Relaxed crystal structures

RbNbS3 (Cmc21), relaxed in r2SCAN+rVV10:
{"group": "Cmc2_1", "cell": {"a": 7.032, "b": 12.472, "c": 6.085}, "sites": [["Rb", "4a", 0, 0.1736, 0], ["Nb", "4a", 0, 0.4633, 0.3119], ["S", "4a", 0, 0.3098, 0.4945], ["S", "8b", 0.2353, 0.4393, 0.0115]]}

Tl3NbS4 (I-43m), relaxed in r2SCAN+rVV10:
{"group": "I-43m", "cell": {"a": 7.637}, "sites": [["Tl", "6b", 0, 0.5, 0.5], ["Nb", "2a", 0, 0, 0], ["S", "8c", 0.1726, 0.1726, 0.1726]]}

TlNbS3 (Pnma), relaxed in r2SCAN+rVV10:
{"group": "Pnma", "cell": {"a": 9.199, "b": 3.506, "c": 14.193}, "sites": [["Tl", "4c", 0.5341, 0.75, 0.1689], ["Nb", "4c", 0.1626, 0.25, 0.0729], ["S", "4c", 0.9779, 0.75, 0.1015], ["S", "4c", 0.3129, 0.75, 0], ["S", "4c", 0.2612, 0.25, 0.2169]]}

NbSeS2 (P-1), relaxed in r2SCAN+rVV10:
{"group": "P-1", "cell": {"a": 5.083, "b": 6.852, "c": 9.319, "alpha": 90.2, "beta": 97.4, "gamma": 90.12}, "sites": [["Nb", "2i", 0.2831, 0.1531, 0.6425], ["Nb", "2i", 0.2856, 0.5962, 0.6525], ["S", "2i", 0.5259, 0.3703, 0.8334], ["S", "2i", 0.1291, 0.3698, 0.8327], ["Se", "2i", 0.5561, 0.8802, 0.8094], ["Se", "2i", 0.1113, 0.8778, 0.827], ["S", "2i", 0.2344, 0.3871, 0.4371], ["S", "2i", 0.2387, 0.8647, 0.4591]]}

NbSe2S2 (P-1), relaxed in r2SCAN+rVV10:
{"group": "P-1", "cell": {"a": 7.216, "b": 5.649, "c": 6.383, "alpha": 90.95, "beta": 78.13, "gamma": 113.47}, "sites": [["Nb", "2i", 0.0002, 0.0003, 0.2293], ["S", "2i", 0.3125, 0.2129, 0.9302], ["Se", "2i", 0.1986, 0.7875, 0.9505], ["S", "2i", 0.2869, 0.0792, 0.4343], ["Se", "2i", 0.1898, 0.4007, 0.4632]]}

NbSeS2 (P-1), relaxed in r2SCAN+rVV10:
{"group": "P-1", "cell": {"a": 5.176, "b": 6.863, "c": 9.319, "alpha": 89.92, "beta": 97.15, "gamma": 89.98}, "sites": [["Nb", "2i", 0.2847, 0.1504, 0.6554], ["Nb", "2i", 0.2876, 0.5953, 0.6642], ["S", "2i", 0.5286, 0.3665, 0.8418], ["S", "2i", 0.1403, 0.3674, 0.8491], ["S", "2i", 0.5169, 0.8769, 0.8153], ["S", "2i", 0.1275, 0.876, 0.817], ["Se", "2i", 0.2346, 0.3852, 0.4342], ["Se", "2i", 0.2398, 0.8666, 0.4541]]}

NaNbS3 (Pna21), relaxed in r2SCAN+rVV10:
{"group": "Pna2_1", "cell": {"a": 6.615, "b": 6.35, "c": 9.725}, "sites": [["Na", "4a", 0.0855, 0.9576, 0.26], ["Nb", "4a", 0.5217, 0.0209, 0.0428], ["S", "4a", 0.4849, 0.109, 0.2649], ["S", "4a", 0.3131, 0.6864, 0.0572], ["S", "4a", 0.3125, 0.6725, 0.4576]]}

NaNbS2 (P63/mmc), relaxed in r2SCAN+rVV10:
{"group": "P6_3/mmc", "cell": {"a": 3.404, "c": 14.092}, "sites": [["Na", "2a", 0, 0, 0], ["Nb", "2b", 0, 0, 0.25], ["S", "4f", "1/3", "2/3", 0.1397]]}
